Relaxed structures: amorphous Hf53Al25Zr22 oxide

A learned potential made each cell by melting and quenching, and DFT then relaxed it at 0 K.

A cell of the glass, with its volume free (Al10Hf19O67Zr7), relaxed in r2SCAN+rVV10:
103
Lattice="10.7057 0 0 0 10.7057 0 0 0 10.7057" pbc="T T T"
O 6.461 0.077 0.202
O 4.072 1.588 0.449
O 7.387 5.651 0.435
O 4.695 6.128 0.709
O 1.862 10.412 0.728
Hf 9.753 7.392 0.782
O 0.319 2.977 0.914
O 8.419 3.195 0.974
O 5.875 3.713 0.98
Al 7.531 1.327 1.086
Hf 1.902 1.739 1.138
Hf 4.868 10.244 1.434
O 2.107 6.015 1.511
O 10.192 5.493 1.629
Al 6.249 5.456 1.85
O 8.935 0.749 1.883
O 3.55 8.729 1.986
O 2.625 3.381 2.147
Al 8.967 4.337 2.137
O 6.117 7.246 2.235
O 6.169 1.44 2.252
Zr 4.588 2.884 2.298
O 0.546 8.297 2.308
O 8.784 7.537 2.546
O 3.572 0.693 2.625
Zr 3.826 6.852 2.65
O 0.912 0.988 2.771
Hf 1.045 4.662 2.812
Zr 1.951 9.835 2.784
O 4.878 4.947 2.973
O 7.584 4.99 3.103
O 5.905 9.811 3.214
O 9.772 3.643 3.519
Hf 9.763 0.647 3.644
Hf 7.214 8.226 3.655
O 2.47 5.872 3.904
Hf 10.243 7.997 4.041
O 8.809 9.582 3.961
Hf 6.104 0.981 4.236
O 5.147 2.785 4.282
O 10.607 5.836 4.353
O 3.06 9.225 4.443
O 4.775 7.132 4.506
O 0.495 9.873 4.45
O 7.99 1.283 4.686
O 1.433 3.726 4.698
Hf 8.762 5.072 4.857
Hf 5.061 5.037 5.011
O 8.545 7.229 5.037
Al 4.685 8.882 5.224
O 1.062 7.6 5.525
O 4.983 0.082 5.584
O 10.459 1.62 5.577
O 6.448 8.606 5.602
Al 1.372 2.345 5.777
Hf 1.57 5.574 5.756
O 6.805 5.645 5.765
Zr 1.707 9.398 6.033
O 8.381 3.487 6.128
Al 8.822 1.81 6.167
O 2.245 0.846 6.259
O 3.558 5.476 6.294
O 5.464 3.788 6.659
O 3.749 8.962 6.805
O 9.017 5.686 7.024
Hf 7.564 7.56 6.966
O 2.081 3.465 7.06
Hf 4.007 0.523 7.304
Hf 7.246 4.459 7.547
O 8.248 1.017 7.55
O 0.869 6.03 7.676
O 8.7 8.93 7.757
Hf 4.052 4.376 7.943
O 0.851 9.034 7.856
O 5.763 0.449 8.343
O 3.849 2.254 8.379
Al 10.049 5.148 8.417
O 6.173 8.496 8.413
O 7.022 6.234 8.481
Al 1.765 2.981 8.735
O 0.083 3.521 8.683
O 4.334 6.276 8.77
Al 0.614 7.498 8.821
Hf 4.075 8.417 8.771
O 3.081 10.257 8.839
Zr 7.82 10.327 8.87
O 5.907 3.809 9.118
O 8.555 4.093 9.16
O 2.299 7.617 9.535
O 2.728 4.172 9.612
Zr 0.996 10.246 9.608
O 9.734 0.447 9.702
O 1.362 1.621 9.745
Hf 5.444 1.831 9.722
O 10.209 6.343 9.704
O 7.501 1.979 10.037
Hf 9.769 2.458 10.116
Hf 6.465 7.304 10.228
O 0.08 8.635 10.28
Al 7.25 3.973 10.464
Zr 2.966 5.951 10.464
O 8.077 8.315 10.601
O 4.909 8.729 10.574

A cell of the glass, with its volume free (Al10Hf19O67Zr7), relaxed in r2SCAN+rVV10:
103
Lattice="10.7283 0 0 0 10.7283 0 0 0 10.7283" pbc="T T T"
O 9.29 0.022 0.01
O 0.959 9.813 0.098
Al 3.759 4.166 0.41
O 1.322 6.964 0.465
O 5.783 1.697 0.874
Hf 6.702 3.476 1.013
O 4.361 9.526 1.021
Hf 2.496 8.695 1.233
O 7.4 5.446 1.267
O 6.994 8.422 1.508
O 2.42 4.344 1.643
O 10.097 5.051 1.739
Zr 10.488 7.035 1.683
O 9.518 8.9 1.671
Hf 10.61 10.587 1.67
Hf 5.893 10.582 1.831
O 4.907 4.463 1.86
Zr 5.654 6.802 1.881
Zr 0.639 3.408 1.956
O 10.133 1.737 2.084
O 3.752 7.322 2.401
O 1.835 10.458 2.365
O 7.817 0.21 2.506
O 7.52 3.124 2.843
O 1.249 7.916 2.791
O 2.104 2.39 3.171
O 4.747 0.796 3.328
Zr 8.44 5.091 3.267
O 9.095 7.005 3.253
Hf 8.259 8.914 3.352
Hf 3.46 3.921 3.478
Hf 8.741 1.697 3.612
O 6.592 6.093 3.613
O 6.253 9.263 3.609
O 9.925 3.578 3.765
O 9.916 10.442 3.763
Hf 2.751 0.54 3.946
O 2.49 5.401 4.216
Hf 2.651 7.482 4.298
O 3.501 9.397 4.362
O 5.193 4.044 4.807
Hf 5.573 10.446 5.026
Al 5.773 5.71 5.12
O 4.609 7.04 5.13
O 7.057 1.071 5.29
O 8.325 4.88 5.323
O 8.684 8.726 5.297
O 0.897 8.325 5.404
O 2.928 3.135 5.498
O 1.485 0.431 5.556
O 9.473 1.944 5.563
Al 9.728 3.765 5.587
Hf 10.514 9.949 5.65
O 4.114 0.843 5.922
O 0.308 4.746 6.014
O 2.519 6.681 6.422
Hf 4.704 2.837 6.455
Hf 2.126 4.705 6.541
O 6.014 9.054 6.474
Al 4.553 7.953 6.635
O 6.411 5.889 6.753
O 3.169 9.025 6.972
Hf 8.156 1.616 7.095
Al 1.613 8.067 7.07
O 8.898 10.413 7.075
Al 8.044 5.329 7.191
Hf 7.951 8.585 7.236
Hf 2.717 0.211 7.377
O 8.82 3.649 7.38
O 4.216 4.521 7.397
O 8.993 6.844 7.426
O 0.825 9.674 7.547
O 6.255 2.035 7.845
O 3.567 2.108 8.09
O 1.322 3.707 8.264
O 4.692 7.391 8.259
O 1.026 7.116 8.495
O 9.529 1.511 8.613
O 1.506 0.978 8.843
Zr 5.349 5.564 8.809
Al 10.007 7.031 8.937
O 9.503 8.795 8.942
O 4.287 10.539 8.868
O 7.376 5.426 8.978
O 6.971 8.487 9.001
Zr 10.128 3.37 9.217
Hf 10.612 10.54 9.186
Al 2.167 2.548 9.327
O 9.963 5.315 9.419
Zr 5.072 1.561 9.596
Al 2.247 6.72 9.747
Hf 5.02 8.818 9.794
O 3.298 5.331 9.855
O 3.072 8.242 10.037
O 5.437 3.828 10.106
Al 8.409 5.403 10.45
O 6.435 10.341 10.502
O 3.405 2.464 10.58
O 8.421 3.536 10.59
O 5.428 6.843 10.637
Hf 8.15 9.071 10.62
O 0.735 2.838 10.679
O 9.082 7.104 10.67

A cell of the glass, with its volume free (Al8Hf18O64Zr8), relaxed in r2SCAN+rVV10:
98
Lattice="10.6373 0 0 0 10.6373 0 0 0 10.6373" pbc="T T T"
Zr 1.431 5.332 0.143
O 8.382 0.711 0.2
Zr 8.402 6.993 0.172
O 6.365 2.254 0.286
Hf 5.43 8.804 0.376
O 0.571 10.318 0.443
O 8.189 4.596 0.517
O 9.8 8.412 0.617
O 2.95 9.527 0.754
O 5.127 0.121 1.229
O 1.934 6.982 1.285
O 3.234 1.663 1.698
O 2.365 4.432 1.659
Zr 1.037 8.759 1.706
O 5.149 4.709 1.762
Zr 7.11 0.578 1.851
O 4.617 7.683 1.991
Al 3.501 10.57 2.143
Al 8.696 4.791 2.185
O 6.77 9.191 2.166
O 8.55 6.582 2.266
Hf 3.516 5.98 2.528
O 10.314 4.339 2.566
Hf 2.154 2.859 2.931
O 1.971 10.014 3.117
O 0.554 1.71 3.167
O 6.278 1.89 3.156
O 8.547 0.591 3.311
O 7.578 4.225 3.343
O 10.288 8.824 3.334
Hf 5.68 3.837 3.533
O 4.513 10.132 3.556
Hf 5.565 8.33 3.703
O 3.62 4.005 3.896
O 2.376 6.606 3.981
Hf 9.035 7.423 4.035
Zr 10.486 0.172 4.112
O 5.08 6.191 4.098
Al 10.204 4.134 4.298
O 2.851 1.571 4.695
O 7.397 8.275 4.722
O 1.246 3.942 4.795
Zr 7.555 1.618 4.921
O 9.409 5.618 4.91
O 9.354 2.779 5.042
Hf 3.082 10.132 5.035
O 4.124 8.367 5.194
O 5.95 3.015 5.371
Zr 3.555 6.392 5.601
O 1.127 9.832 5.645
O 9.231 0.144 5.758
O 6.605 0.094 5.861
Hf 2.481 3.022 5.991
O 9.467 7.69 6.157
O 3.952 4.422 6.656
O 7.067 5.61 6.678
Al 8.849 5.963 6.681
Hf 8.148 9.333 6.66
O 0.665 2.174 6.793
Al 9.59 2.758 6.825
O 7.811 2.429 6.944
O 1.97 7.211 6.917
O 3.656 10.62 6.876
Hf 6.247 3.834 7.151
O 9.726 4.533 7.329
O 4.458 6.914 7.335
Zr 0.689 8.761 7.3
O 6.409 8.656 7.458
Hf 5.459 10.545 7.576
O 2.543 3.074 8.055
O 7.863 0.005 8.288
O 5.605 1.909 8.265
O 9.507 8.736 8.251
Hf 6.17 6.918 8.473
Al 3.131 7.323 8.476
Al 3.639 4.341 8.591
O 0.5 10.594 8.649
O 9.537 2.326 8.745
O 5.334 4.978 8.707
O 8.317 6.308 8.72
Hf 1.022 1.988 8.788
O 7.399 3.782 8.995
O 1.988 8.606 8.974
Hf 7.552 1.735 9.172
O 2.651 5.714 9.198
Hf 9.345 4.436 9.349
O 5.144 10.361 9.545
O 2.631 1.026 9.63
O 4.532 7.759 9.564
Hf 9.455 9.892 9.912
O 0.593 3.624 9.982
Al 1.956 10.08 9.952
O 4.131 3.497 10.149
O 7.376 8.67 10.178
O 10.254 6.003 10.341
Hf 4.417 1.509 10.456
Hf 6.018 4.38 10.621
O 6.386 6.419 10.59
